Relaxed structures: Cu(111) on N-ended TaN(11−21) (ε-TaN structure)

The metal film is strained to fit the substrate, and the learned potential PET-MAD placed it. DFT then relaxed the substrate's upper half and the film's two nearest planes, with the rest of the film rigid.

The substrate's slab alone (30 N and 30 Ta atoms), relaxed in r2SCAN+rVV10:
60
Lattice="-5.1009 5.886 0 -6.792 -5.886 0 0 0 27.3462" pbc="T T F"
Ta -5.856 -4.749 5.502
N -6.962 -2.939 5.5
Ta -7.205 -0.765 5.502
Ta -1.259 -0.765 5.502
N -8.841 0.586 5.503
N -2.894 0.586 5.503
Ta -5.01 1.137 5.502
N -6.117 2.947 5.5
N -5.188 -0.877 5.946
N -4.342 5.009 5.946
Ta -7.876 2.227 6.273
Ta -1.929 2.227 6.273
Ta -5.8 -2.434 7.27
Ta -9.503 -0.493 7.268
Ta -3.557 -0.493 7.268
Ta -4.955 3.452 7.27
N -5.583 -4.575 7.514
N -7.414 -1.012 7.514
N -1.468 -1.012 7.514
N -4.737 1.311 7.514
N -9.646 -2.589 7.776
N -3.699 -2.589 7.776
Ta -6.525 0.669 8.24
Ta -0.578 0.669 8.24
Ta -8.074 -2.119 9.216
Ta -9.493 1.805 9.216
Ta -3.546 1.805 9.216
Ta -7.229 3.767 9.216
N -5.99 -2.645 9.424
N -9.269 -0.333 9.424
N -3.323 -0.333 9.424
N -5.144 3.241 9.424
N -7.408 1.687 9.768
N -1.462 1.687 9.768
Ta -5.104 -0.984 10.211
Ta -4.255 4.899 10.214
Ta -6.628 -3.784 11.131
Ta -8.053 0.145 11.139
Ta -2.1 0.138 11.136
Ta -5.779 2.105 11.138
N -7.882 -1.971 11.333
N -7.039 3.912 11.338
N -9.667 1.574 11.384
N -3.714 1.57 11.392
N -6.841 -5.814 11.765
N -5.999 0.074 11.769
Ta -3.719 -2.643 12.153
Ta -2.838 3.218 12.207
Ta -4.309 0.193 13.047
Ta -6.703 -1.645 13.108
Ta -10.258 0.197 13.056
Ta -5.834 4.227 13.139
N -2.278 -0.073 13.291
N -8.23 -0.019 13.294
Ta -7.746 -4.479 13.611
N -4.707 -1.676 13.557
Ta -6.859 1.425 13.62
N -3.845 4.237 13.579
N -7.91 -2.688 14.192
N -6.861 3.161 14.352

The substrate's slab alone (30 N and 30 Ta atoms), relaxed in r2SCAN+rVV10:
60
Lattice="-5.1009 5.886 0 -6.792 -5.886 0 0 0 27.3462" pbc="T T F"
Ta -5.856 -4.749 5.502
N -6.962 -2.939 5.5
Ta -7.205 -0.765 5.502
Ta -1.259 -0.765 5.502
N -8.841 0.586 5.503
N -2.894 0.586 5.503
Ta -5.01 1.137 5.502
N -6.117 2.947 5.5
N -5.188 -0.877 5.946
N -4.342 5.009 5.946
Ta -7.876 2.227 6.273
Ta -1.929 2.227 6.273
Ta -5.8 -2.434 7.27
Ta -9.503 -0.493 7.268
Ta -3.557 -0.493 7.268
Ta -4.955 3.452 7.27
N -5.583 -4.575 7.514
N -7.414 -1.012 7.514
N -1.468 -1.012 7.514
N -4.737 1.311 7.514
N -9.646 -2.589 7.776
N -3.699 -2.589 7.776
Ta -6.525 0.669 8.24
Ta -0.578 0.669 8.24
Ta -8.074 -2.119 9.216
Ta -9.493 1.805 9.216
Ta -3.546 1.805 9.216
Ta -7.229 3.767 9.216
N -5.99 -2.645 9.424
N -9.269 -0.333 9.424
N -3.323 -0.333 9.424
N -5.144 3.241 9.424
N -7.408 1.687 9.768
N -1.462 1.687 9.768
Ta -5.104 -0.985 10.219
Ta -4.258 4.901 10.219
Ta -6.626 -3.782 11.136
Ta -8.048 0.139 11.14
Ta -2.102 0.139 11.14
Ta -5.781 2.104 11.136
N -7.882 -1.972 11.34
N -7.036 3.914 11.34
N -9.664 1.567 11.388
N -3.717 1.567 11.388
N -6.844 -5.809 11.773
N -5.999 0.077 11.773
Ta -3.708 -2.653 12.162
Ta -2.862 3.233 12.162
Ta -6.687 -1.656 13.14
Ta -10.251 0.187 13.055
Ta -4.305 0.187 13.055
Ta -5.842 4.23 13.14
N -8.225 -0.054 13.3
N -2.279 -0.054 13.3
Ta -7.714 -4.471 13.618
N -4.691 -1.671 13.562
Ta -6.868 1.415 13.618
N -3.846 4.215 13.562
N -7.731 -2.727 14.329
N -6.886 3.159 14.329

The strained film alone (48 Cu atoms), relaxed in r2SCAN+rVV10:
48
Lattice="-5.1009 5.886 0 -6.792 -5.886 0 0 0 27.3462" pbc="T T F"
Cu -7.231 -3.036 16.713
Cu -4.683 -2.546 16.713
Cu -8.931 -1.074 16.713
Cu -6.383 -0.584 16.713
Cu -3.835 -0.093 16.713
Cu -1.286 0.397 16.713
Cu -10.631 0.888 16.713
Cu -8.083 1.378 16.713
Cu -5.535 1.869 16.713
Cu -2.987 2.359 16.713
Cu -7.235 3.831 16.713
Cu -4.687 4.321 16.713
Cu -8.364 -4.018 18.706
Cu -5.816 -3.528 18.706
Cu -10.064 -2.056 18.706
Cu -7.516 -1.566 18.706
Cu -4.968 -1.075 18.706
Cu -2.42 -0.585 18.706
Cu -11.765 -0.094 18.706
Cu -9.216 0.396 18.706
Cu -6.668 0.887 18.706
Cu -4.12 1.377 18.706
Cu -8.369 2.849 18.706
Cu -5.82 3.339 18.706
Cu -6.947 -4.51 20.717
Cu -8.648 -2.548 20.717
Cu -6.099 -2.057 20.717
Cu -3.551 -1.567 20.717
Cu -10.348 -0.586 20.717
Cu -7.8 -0.095 20.717
Cu -5.252 0.395 20.717
Cu -2.703 0.886 20.717
Cu -9.5 1.867 20.717
Cu -6.952 2.357 20.717
Cu -4.404 2.848 20.717
Cu -6.104 4.81 20.717
Cu -7.231 -3.038 22.773
Cu -4.683 -2.548 22.773
Cu -8.932 -1.076 22.773
Cu -6.384 -0.586 22.773
Cu -3.835 -0.095 22.773
Cu -1.287 0.395 22.773
Cu -10.632 0.886 22.773
Cu -8.084 1.376 22.773
Cu -5.536 1.867 22.773
Cu -2.988 2.357 22.773
Cu -7.236 3.829 22.773
Cu -4.688 4.319 22.773
